Relaxed structures from a DFT study of these cases:
- N on Si's site with added H near the interface of Al2O3 on Si(001)
- N on Si's site near the interface of Al2O3 on Si(001)

They can include metastable forms and reference structures, such as a clean host or a free molecule. Learned potentials proposed many of the starting structures, and made any amorphous part.

A periodic cell (Al54H5NO93Si103, charge +1, net moment 1 μB), relaxed in r2SCAN:
256
Lattice="10.8885 0 0 0 10.8885 0 0.0498 0.3116 31.9149" pbc="T T T"
O 1.498 4.246 0.017
O 4.074 7.085 0.105
Si 8.393 2.564 0.549
Si 0.272 5.282 0.516
Si 5.141 5.907 0.523
Si 6.039 10.416 0.49
Si 7.778 8.751 0.624
Si 10.727 0.42 0.674
Si 2.604 3.181 0.672
Si 3.074 8.244 0.701
Si 1.425 6.944 1.802
Si 6.851 6.956 1.822
Si 6.909 1.315 1.851
Si 1.476 1.537 1.934
Si 9.61 4.144 1.869
Si 9.536 9.674 1.876
Si 4.147 4.323 1.972
Si 4.35 9.662 1.992
Si 5.561 2.827 3.149
Si 2.889 0.148 3.22
Si 8.255 5.577 3.15
Si 0.083 8.299 3.168
Si 8.264 0.112 3.349
Si 0.062 2.839 3.311
Si 2.758 5.644 3.305
Si 5.593 8.251 3.358
Si 6.913 4.202 4.537
Si 1.474 9.661 4.54
Si 4.207 1.521 4.594
Si 1.441 4.225 4.637
Si 9.611 6.938 4.555
Si 9.634 1.478 4.676
Si 4.167 6.939 4.666
Si 6.938 9.612 4.703
Si 0.146 0.113 5.968
Si 5.557 0.144 5.974
Si 2.832 2.859 5.97
Si 8.255 2.868 5.962
Si 5.556 5.546 5.95
Si 0.078 5.593 5.96
Si 2.816 8.329 5.966
Si 8.304 8.253 6.019
Si 6.915 1.504 7.345
Si 4.207 4.205 7.326
Si 9.625 4.213 7.323
Si 1.467 6.947 7.312
Si 4.196 9.665 7.328
Si 9.666 9.658 7.327
Si 1.498 1.476 7.353
Si 6.916 6.884 7.36
Si 2.89 0.134 8.721
Si 8.295 0.131 8.685
Si 0.092 2.84 8.682
Si 5.563 2.868 8.71
Si 8.273 5.512 8.729
Si 2.85 5.581 8.659
Si 0.131 8.314 8.671
Si 5.559 8.298 8.689
Si 1.481 4.21 9.999
Si 4.218 6.913 10.05
Si 9.643 6.952 9.986
Si 1.506 9.645 10.034
Si 4.272 1.49 10.094
Si 9.618 1.493 10.09
Si 6.928 4.149 10.143
Si 6.935 9.666 10.055
Si 0.132 5.62 11.312
Si 0.131 0.116 11.379
Si 2.849 2.859 11.364
Si 5.614 5.6 11.449
Si 2.842 8.27 11.39
Si 8.283 8.269 11.377
Si 5.68 0.171 11.497
Si 8.225 2.73 11.581
Si 9.565 4.348 12.634
Si 1.505 1.464 12.728
Si 4.238 4.178 12.707
Si 1.468 6.911 12.742
Si 9.711 9.568 12.662
Si 4.233 9.672 12.658
Si 6.971 6.98 12.848
Si 6.931 1.38 13.214
Si 0.196 3.093 13.801
Si 2.919 5.556 14.001
Si 0.077 8.255 14.098
Si 5.648 8.51 14.084
Si 2.903 10.973 14.053
Si 8.329 5.589 14.233
Si 5.448 2.895 14.276
H 9.657 2.398 14.517
N 7.707 0.509 14.651
Si 4.204 7.079 15.251
Si 1.437 9.689 15.334
Si 1.466 4.251 15.361
Si 9.021 1.335 15.539
Si 3.999 1.497 15.599
Si 6.846 4.29 15.595
Si 9.64 7.025 15.63
Si 6.878 10.012 15.569
Si 0.236 0.545 16.28
Si 1.972 2.265 16.518
Si 5.778 6.107 16.638
Si 2.681 8.193 16.613
Si 0.506 5.872 16.726
Si 8.091 8.364 16.892
Si 7.853 2.75 17.114
O 1.613 7.03 17.12
O 6.874 7.266 17.064
Si 5.487 0.474 17.155
O 6.812 1.475 17.599
H 10.801 0.273 17.708
O 3.584 8.766 17.806
H 5.118 5.6 17.854
O 0.392 5.076 18.145
O 2.038 2.318 18.169
O 8.59 8.92 18.308
O 8.334 3.339 18.509
O 5.095 0.369 18.786
O 1.403 10.064 19.214
Al 1.543 0.876 19.298
Al 0.904 3.66 19.251
Al 3.731 8.244 19.45
Al 6.942 0.882 19.476
O 8.711 0.634 19.633
O 2.366 4.644 19.638
O 5.434 7.612 19.572
O 0.264 2.059 19.7
Al 1.095 6.08 19.74
O 5.274 4.728 19.815
O 7.862 5.593 19.856
Al 8.623 9.646 19.925
O 2.212 7.489 19.963
Al 6.194 6.124 20.06
O 10.647 7.26 20.059
Al 7.664 3.763 20.192
O 6.546 2.337 20.326
Al 0.817 8.817 20.331
O 6.875 10.129 20.294
O 2.8 1.054 20.54
O 0.064 4.761 20.493
Al 4.338 11.076 20.472
Al 3.799 4.43 20.598
Al 9.781 1.571 20.674
Al 9.121 6.571 20.704
O 4.242 9.367 20.72
O 10.141 9.669 20.807
Al 6.009 8.684 20.974
O 8.081 8.087 21.061
O 9.063 3.114 21.218
O 4.064 3.033 21.647
O 6.077 6.645 21.785
O 5.229 0.724 21.903
Al 2.652 2.004 22.04
O 3.376 5.535 22.008
O 10.579 0.93 22.086
Al 5.804 2.511 22.073
O 6.901 4.068 22.055
O 1.358 9.239 22.099
O 1.426 3.287 22.223
Al 10.475 4.38 22.155
O 9.059 5.656 22.25
Al 10.601 10.027 22.527
O 6.203 9.139 22.733
Al 4.637 6.475 22.766
O 7.349 1.673 22.905
Al 8.185 8.433 22.87
Al 6.656 10.934 22.905
Al 8.304 3.124 23.004
Al 2.148 4.703 22.988
O 0.693 5.652 23.034
Al 7.215 5.572 23.109
O 9.977 8.31 23.177
O 8.338 10.21 23.237
O 3.962 7.96 23.288
O 2.069 1.036 23.367
Al 2.415 8.784 23.396
O 10.052 3.147 23.512
Al 0.295 1.715 23.651
O 5.28 2.731 23.961
O 5.463 5.559 23.986
Al 10.881 7.007 23.96
O 7.632 7.151 23.957
O 7.921 4.345 24.327
Al 4.97 9.196 24.268
O 10.692 10.825 24.275
O 2.952 4.085 24.402
O 5.753 10.834 24.507
O 1.449 7.873 24.579
O 3.215 9.855 24.608
Al 4.716 4.195 24.701
Al 9.073 10.475 24.847
Al 2.175 0.461 25.101
Al 5.085 1.428 25.093
O 1.002 2.023 25.403
O 10.238 6.15 25.357
Al 8.853 5.058 25.602
Al 7.368 7.674 25.65
O 5.682 8.298 25.65
O 3.454 1.596 25.71
O 8.521 9.041 25.709
Al 2.289 3.163 25.878
O 8.538 0.615 26.189
Al 1.952 8.404 26.231
O 7.706 6.098 26.45
O 1.457 10.196 26.423
O 4.459 4.337 26.478
O 1.836 4.923 26.52
O 5.874 2.026 26.568
O 9.855 4.221 26.822
O 3.441 7.44 26.764
Al 0.265 5.719 26.917
Al 3.369 5.701 27.072
Al 7.345 1.371 27.192
O 0.762 7.497 27.195
Al 5.168 8.111 27.426
Al 8.213 9.743 27.379
Al 4.711 2.86 27.677
O 7.23 8.282 27.693
Al 0.41 10.859 27.72
O 2.716 2.901 27.756
Al 9.668 2.97 28.005
O 9.935 9.717 27.95
O 7.957 2.64 28.197
Al 7.601 6.581 28.18
O 7.041 10.882 28.222
O 10.609 1.507 28.342
O 5.633 6.533 28.256
O 4.666 9.42 28.397
Al 10.622 8.126 28.5
O 9.416 6.884 28.557
O 0.51 5.208 28.683
O 4.422 1.346 28.774
Al 1.899 4.184 28.928
O 3.301 5.278 28.857
O 1.796 10.927 28.916
Al 2.693 1.532 28.952
O 5.589 3.768 28.956
Al 5.446 10.748 29.127
O 7.95 5.211 29.3
Al 4.992 5.392 29.415
Al 7.269 3.627 29.545
Al 9.805 5.397 29.627
O 9.908 3.502 29.695
O 1.643 2.669 29.922
O 0.572 8.563 29.89
Al 10.845 2.05 30.18
Al 1.42 9.923 30.362
O 5.723 10.919 30.843
O 0.41 0.404 31.026
O 5.546 5.537 31.025
O 7.545 3.15 31.168
O 10.313 6 31.172
H 8.25 8.69 31.154
H 3.474 2.881 31.504
O 2.647 9.601 31.487
O 9.806 1.963 31.884

A periodic cell (Al54H5NO93Si103, charge +2), relaxed in r2SCAN:
256
Lattice="10.8885 0 0 0 10.8885 0 0.0498 0.3116 31.9149" pbc="T T T"
O 1.475 4.256 0.04
O 4.044 7.099 0.124
Si 0.25 5.295 0.522
Si 5.114 5.922 0.53
Si 6.016 10.432 0.495
Si 8.377 2.578 0.552
Si 7.755 8.771 0.647
Si 10.704 0.438 0.685
Si 2.582 3.196 0.695
Si 3.046 8.261 0.716
Si 1.392 6.964 1.814
Si 6.819 6.977 1.837
Si 6.879 1.338 1.857
Si 9.58 4.167 1.875
Si 9.503 9.705 1.905
Si 1.447 1.556 1.954
Si 4.12 4.347 1.994
Si 4.322 9.685 2
Si 2.859 0.167 3.232
Si 5.534 2.846 3.161
Si 8.225 5.598 3.159
Si 0.051 8.322 3.182
Si 0.029 2.864 3.322
Si 2.724 5.669 3.321
Si 8.221 0.147 3.373
Si 5.559 8.276 3.37
Si 6.883 4.228 4.548
Si 4.174 1.542 4.606
Si 9.574 6.964 4.566
Si 1.439 9.687 4.553
Si 9.596 1.52 4.698
Si 1.403 4.253 4.654
Si 4.128 6.971 4.682
Si 6.889 9.641 4.725
Si 0.108 0.144 5.975
Si 5.501 0.165 6.006
Si 2.798 2.882 5.976
Si 8.223 2.913 5.993
Si 0.04 5.626 5.978
Si 5.523 5.572 5.953
Si 8.266 8.283 6.027
Si 2.772 8.357 5.986
Si 6.88 1.528 7.349
Si 4.17 4.234 7.325
Si 1.423 6.981 7.338
Si 9.63 9.688 7.331
Si 1.457 1.51 7.359
Si 9.588 4.275 7.367
Si 6.871 6.916 7.363
Si 4.12 9.692 7.376
Si 8.26 0.156 8.686
Si 0.071 2.882 8.691
Si 5.526 2.893 8.7
Si 2.815 5.606 8.664
Si 5.506 8.308 8.697
Si 0.083 8.357 8.697
Si 2.792 0.162 8.774
Si 8.236 5.599 8.773
Si 1.454 4.252 10.02
Si 6.888 9.682 10.035
Si 4.217 1.529 10.08
Si 9.594 1.526 10.073
Si 6.881 4.194 10.12
Si 4.162 6.93 10.072
Si 9.6 7.058 10.067
Si 1.387 9.681 10.128
Si 0.101 5.673 11.321
Si 5.62 0.177 11.439
Si 2.824 2.884 11.38
Si 2.788 8.3 11.407
Si 10.874 0.172 11.505
Si 8.224 2.795 11.513
Si 5.567 5.596 11.455
Si 8.211 8.385 11.48
Si 9.567 4.365 12.631
Si 1.489 1.488 12.744
Si 4.245 4.148 12.744
Si 4.213 9.682 12.656
Si 1.393 6.978 12.766
Si 6.933 6.961 12.844
Si 7.011 1.331 13.032
Si 9.393 9.836 12.96
Si 0.208 3.122 13.81
Si 2.888 5.571 13.999
Si 5.608 8.471 14.063
Si 2.881 10.968 14.054
N 8.127 0.168 14.208
Si 8.328 5.594 14.221
Si 10.855 8.357 14.15
Si 5.542 2.795 14.275
H 9.661 2.408 14.452
Si 4.182 7.059 15.264
Si 9.12 1.251 15.404
Si 1.482 4.254 15.378
Si 1.438 9.693 15.371
Si 6.949 9.889 15.495
Si 4.023 1.456 15.592
Si 6.876 4.272 15.573
Si 9.641 6.989 15.652
Si 0.297 0.588 16.3
Si 2.036 2.282 16.538
Si 5.756 6.054 16.635
Si 2.678 8.182 16.639
Si 0.516 5.855 16.744
Si 8.094 8.273 16.91
Si 5.532 0.467 17.125
Si 7.867 2.711 17.061
O 1.598 7.034 17.142
O 6.851 7.21 17.074
O 6.831 1.469 17.564
H 10.764 0.347 17.706
H 5.086 5.523 17.834
O 3.61 8.748 17.809
O 0.396 5.049 18.147
O 2.094 2.308 18.182
O 8.576 8.893 18.298
O 8.398 3.289 18.44
O 5.152 0.318 18.749
O 1.413 10.061 19.187
Al 1.58 0.868 19.305
Al 0.913 3.658 19.277
Al 6.976 0.85 19.479
Al 3.77 8.216 19.454
O 8.742 0.605 19.609
O 2.377 4.648 19.636
O 5.471 7.586 19.561
O 0.294 2.044 19.693
Al 1.121 6.08 19.747
O 5.277 4.725 19.788
O 7.894 5.557 19.831
Al 8.646 9.611 19.926
O 10.67 7.257 20.038
O 2.239 7.486 19.958
Al 6.225 6.095 20.064
Al 7.719 3.731 20.164
O 6.579 2.327 20.285
Al 0.843 8.816 20.324
O 6.906 10.104 20.297
O 2.838 1.031 20.539
O 0.064 4.772 20.491
Al 4.373 11.05 20.464
Al 3.815 4.424 20.595
Al 9.812 1.535 20.667
Al 9.159 6.534 20.695
O 4.278 9.345 20.713
O 10.165 9.659 20.798
Al 6.043 8.652 20.976
O 8.112 8.056 21.051
O 9.095 3.082 21.192
O 4.095 3.02 21.629
O 6.102 6.632 21.778
O 5.273 0.712 21.877
Al 2.677 2.002 22.035
O 6.932 4.051 22.033
O 3.405 5.53 22.002
O 10.609 0.908 22.081
Al 5.835 2.501 22.058
O 1.382 9.231 22.091
O 1.465 3.305 22.173
Al 10.516 4.369 22.162
O 9.082 5.628 22.242
Al 10.618 10.006 22.526
O 6.232 9.122 22.728
Al 4.665 6.465 22.769
O 7.382 1.658 22.88
Al 8.213 8.411 22.866
Al 6.688 10.919 22.895
Al 8.337 3.109 22.986
Al 2.178 4.701 22.983
O 0.721 5.645 23.035
Al 7.242 5.549 23.106
O 10.004 8.289 23.167
O 8.37 10.191 23.224
O 3.985 7.95 23.283
O 2.083 1.046 23.363
Al 2.438 8.777 23.393
O 10.087 3.127 23.494
Al 0.307 1.681 23.663
O 5.307 2.716 23.947
O 5.491 5.537 23.977
Al 10.909 6.998 23.967
O 7.655 7.13 23.951
O 7.953 4.322 24.315
Al 4.993 9.189 24.262
O 10.708 10.807 24.275
O 2.971 4.067 24.394
O 5.782 10.827 24.493
O 1.472 7.872 24.581
O 3.243 9.862 24.585
Al 4.737 4.176 24.697
Al 9.086 10.46 24.845
Al 2.205 0.455 25.101
Al 5.11 1.418 25.087
O 1.019 2.004 25.407
O 10.255 6.14 25.357
Al 8.869 5.047 25.599
Al 7.381 7.659 25.644
O 5.697 8.287 25.641
O 3.478 1.592 25.703
O 8.534 9.025 25.7
Al 2.305 3.153 25.877
O 8.547 0.601 26.183
Al 1.966 8.393 26.241
O 7.715 6.082 26.442
O 1.486 10.189 26.423
O 4.471 4.324 26.472
O 1.849 4.913 26.517
O 5.891 2.017 26.564
O 9.869 4.211 26.818
O 3.457 7.43 26.76
Al 0.277 5.71 26.92
Al 3.385 5.691 27.068
Al 7.359 1.36 27.192
O 0.776 7.487 27.2
Al 5.183 8.102 27.421
Al 8.224 9.732 27.373
Al 4.723 2.849 27.675
O 7.241 8.27 27.682
Al 0.424 10.856 27.712
O 2.724 2.889 27.753
O 9.95 9.71 27.936
Al 9.678 2.964 28.004
O 7.967 2.631 28.194
Al 7.609 6.569 28.173
O 7.054 10.87 28.222
O 10.62 1.503 28.34
O 5.643 6.523 28.253
O 4.678 9.411 28.392
O 9.426 6.873 28.546
Al 10.629 8.12 28.5
O 0.518 5.197 28.684
O 4.431 1.337 28.77
Al 1.91 4.176 28.919
O 3.311 5.269 28.852
O 1.795 10.924 28.926
Al 2.702 1.525 28.955
O 5.596 3.762 28.957
Al 5.454 10.74 29.124
O 7.955 5.205 29.299
Al 4.999 5.387 29.416
Al 7.277 3.619 29.539
Al 9.809 5.392 29.623
O 9.909 3.496 29.696
O 1.654 2.667 29.925
O 0.559 8.564 29.901
Al 10.852 2.051 30.177
Al 1.4 9.928 30.371
O 5.714 10.919 30.846
O 0.391 0.412 31.04
O 5.522 5.551 31.037
O 7.533 3.155 31.17
O 10.299 6.003 31.171
H 8.242 8.708 31.183
H 3.46 2.892 31.537
O 2.622 9.619 31.506
O 9.791 1.98 31.9

A periodic cell (Al54H5NO93Si103, charge +2), relaxed in r2SCAN:
256
Lattice="10.8885 0 0 0 10.8885 0 0.0498 0.3116 31.9149" pbc="T T T"
O 1.482 4.273 0.028
O 4.054 7.117 0.111
Si 8.384 2.592 0.543
Si 0.257 5.311 0.513
Si 5.122 5.939 0.522
Si 6.022 10.45 0.489
Si 7.759 8.788 0.638
Si 10.712 0.451 0.678
Si 2.589 3.213 0.684
Si 3.056 8.278 0.704
Si 6.884 1.359 1.844
Si 1.399 6.984 1.8
Si 6.824 6.995 1.83
Si 1.453 1.573 1.943
Si 9.584 4.183 1.866
Si 9.51 9.72 1.89
Si 4.125 4.366 1.982
Si 4.327 9.702 1.993
Si 5.539 2.866 3.147
Si 2.865 0.186 3.223
Si 8.229 5.616 3.15
Si 0.056 8.34 3.169
Si 0.034 2.882 3.31
Si 2.729 5.689 3.306
Si 8.233 0.171 3.352
Si 5.564 8.295 3.363
Si 6.883 4.245 4.536
Si 1.442 9.705 4.541
Si 4.179 1.566 4.59
Si 1.405 4.275 4.634
Si 9.579 6.985 4.552
Si 9.599 1.539 4.688
Si 4.129 6.989 4.672
Si 6.903 9.672 4.697
Si 5.523 5.589 5.942
Si 0.112 0.163 5.965
Si 5.517 0.191 5.978
Si 2.798 2.908 5.954
Si 8.226 2.935 5.982
Si 0.046 5.648 5.96
Si 8.27 8.316 6.002
Si 2.771 8.375 5.976
Si 1.463 1.536 7.338
Si 6.878 1.554 7.34
Si 4.156 4.257 7.314
Si 9.592 4.301 7.345
Si 1.42 6.998 7.33
Si 6.873 6.956 7.326
Si 4.145 9.716 7.334
Si 9.634 9.704 7.323
Si 2.829 0.188 8.721
Si 8.262 0.178 8.672
Si 0.077 2.912 8.671
Si 5.513 2.921 8.684
Si 2.804 5.627 8.667
Si 8.25 5.662 8.726
Si 5.497 8.32 8.675
Si 0.081 8.369 8.697
Si 9.605 1.552 10.045
Si 1.441 4.276 10.027
Si 6.862 4.294 10.038
Si 6.887 9.681 10.003
Si 4.206 1.553 10.073
Si 4.148 6.962 10.073
Si 9.604 7.067 10.087
Si 1.452 9.699 10.057
Si 0.099 0.187 11.404
Si 5.619 0.173 11.398
Si 2.792 2.893 11.382
Si 8.209 2.932 11.383
Si 0.084 5.67 11.368
Si 2.773 8.319 11.423
Si 5.552 5.636 11.45
Si 8.203 8.409 11.48
Si 4.231 4.158 12.72
Si 9.567 4.344 12.681
Si 4.183 9.729 12.666
Si 7.033 1.454 12.829
Si 1.436 1.563 12.782
Si 1.37 6.998 12.811
Si 9.516 9.872 12.828
Si 6.931 6.971 12.872
H 9.253 1.206 13.03
N 8.657 0.631 13.64
Si 10.875 2.999 14.023
Si 2.858 5.54 14.021
Si 5.531 8.459 14.066
Si 2.835 11.009 14.053
Si 5.519 2.747 14.192
Si 8.275 5.56 14.241
Si 10.793 8.373 14.206
Si 9.423 1.565 15.252
Si 4.194 6.997 15.336
Si 1.433 4.241 15.375
Si 1.432 9.697 15.377
Si 6.827 4.141 15.524
Si 4.041 1.464 15.583
Si 9.519 6.978 15.699
Si 6.177 9.251 16.153
Si 0.337 0.591 16.35
Si 2.064 2.292 16.573
Si 2.659 8.171 16.638
Si 5.632 5.739 16.693
Si 0.48 5.853 16.756
Si 7.858 2.588 16.989
O 1.549 7.054 17.14
Si 5.414 0.407 17.216
Si 7.834 7.881 17.186
O 6.892 1.233 17.465
O 6.86 6.559 17.492
H 10.773 0.329 17.741
H 4.71 5.124 17.668
O 3.608 8.759 17.802
O 2.141 2.316 18.222
O 0.406 5.048 18.166
O 8.302 3.205 18.388
O 8.473 8.638 18.434
O 5.089 0.405 18.837
O 1.45 10.05 19.209
Al 1.591 0.863 19.323
Al 0.946 3.647 19.287
Al 6.987 0.817 19.48
O 5.458 7.62 19.545
Al 3.76 8.242 19.463
O 8.748 0.546 19.614
O 2.406 4.652 19.637
O 0.292 2.036 19.68
O 5.331 4.742 19.759
Al 1.137 6.068 19.756
O 7.943 5.534 19.87
Al 6.275 6.13 19.988
O 2.248 7.482 19.954
Al 8.631 9.552 19.969
Al 7.704 3.711 20.141
O 10.692 7.241 20.073
O 6.582 2.296 20.287
Al 0.856 8.804 20.337
O 6.886 10.074 20.297
O 0.093 4.754 20.506
Al 4.354 11.062 20.527
O 2.818 1.029 20.585
Al 3.864 4.434 20.573
Al 9.813 1.513 20.655
Al 9.186 6.519 20.73
O 4.262 9.349 20.744
O 10.176 9.641 20.801
Al 6.017 8.636 21.009
O 8.136 8.041 21.099
O 9.085 3.057 21.166
O 4.117 3.026 21.614
O 6.1 6.662 21.732
O 5.269 0.713 21.925
O 6.938 4.046 22.032
O 3.433 5.534 21.983
O 10.621 0.901 22.075
Al 2.692 2.023 22.055
Al 5.848 2.497 22.069
O 1.394 9.224 22.1
O 1.482 3.319 22.187
Al 10.554 4.366 22.179
O 9.113 5.609 22.274
Al 10.633 10.002 22.528
Al 4.687 6.471 22.749
O 6.231 9.127 22.752
O 7.391 1.657 22.89
Al 8.227 8.409 22.893
Al 6.695 10.921 22.923
Al 8.351 3.108 22.966
Al 2.209 4.718 22.977
O 0.75 5.657 23.04
Al 7.262 5.537 23.107
O 10.017 8.294 23.187
O 8.377 10.192 23.23
O 3.996 7.941 23.296
O 2.093 1.055 23.373
Al 2.453 8.774 23.401
O 10.099 3.119 23.48
Al 0.316 1.676 23.662
O 5.312 2.719 23.95
O 5.512 5.536 23.953
Al 0.037 7 23.975
O 7.66 7.12 23.956
O 7.965 4.31 24.316
Al 5.001 9.19 24.274
O 10.717 10.81 24.276
O 2.99 4.078 24.391
O 5.798 10.827 24.524
O 1.485 7.876 24.591
O 3.256 9.868 24.585
Al 4.756 4.186 24.695
Al 9.098 10.46 24.848
Al 2.216 0.46 25.106
Al 5.118 1.423 25.093
O 1.025 2.011 25.411
O 10.263 6.141 25.357
Al 8.877 5.046 25.597
Al 7.388 7.656 25.649
O 5.705 8.281 25.647
O 3.486 1.6 25.708
O 8.54 9.024 25.698
Al 2.313 3.162 25.872
O 8.557 0.599 26.187
Al 1.974 8.398 26.248
O 7.723 6.08 26.445
O 1.495 10.194 26.422
O 4.486 4.338 26.469
O 1.858 4.921 26.512
O 5.901 2.029 26.565
O 9.88 4.214 26.816
O 3.464 7.438 26.766
Al 0.285 5.715 26.919
Al 3.393 5.698 27.066
Al 7.366 1.364 27.189
O 0.782 7.492 27.203
Al 5.191 8.107 27.426
Al 8.232 9.738 27.37
Al 4.731 2.859 27.672
O 7.251 8.275 27.683
Al 0.43 10.863 27.709
O 2.734 2.902 27.751
O 9.958 9.716 27.934
Al 9.686 2.969 28.001
O 7.976 2.636 28.19
Al 7.617 6.574 28.174
O 7.059 10.875 28.22
O 10.627 1.509 28.338
O 5.654 6.53 28.255
O 4.685 9.417 28.393
O 9.433 6.879 28.544
Al 10.635 8.126 28.501
O 0.528 5.204 28.683
O 4.438 1.345 28.764
Al 2.71 1.534 28.949
Al 1.919 4.184 28.919
O 3.319 5.278 28.851
O 1.802 10.933 28.92
O 5.602 3.77 28.956
Al 5.46 10.749 29.12
O 7.963 5.211 29.297
Al 5.007 5.394 29.415
Al 7.284 3.626 29.531
Al 9.816 5.398 29.619
O 9.918 3.504 29.692
O 1.662 2.674 29.922
O 0.566 8.573 29.901
Al 10.861 2.06 30.172
Al 1.407 9.939 30.365
O 5.718 10.934 30.841
O 0.398 0.423 31.033
O 5.533 5.562 31.033
O 7.539 3.163 31.161
O 10.302 6.016 31.165
H 8.242 8.724 31.173
H 3.47 2.912 31.528
O 2.636 9.638 31.494
O 9.799 1.992 31.894
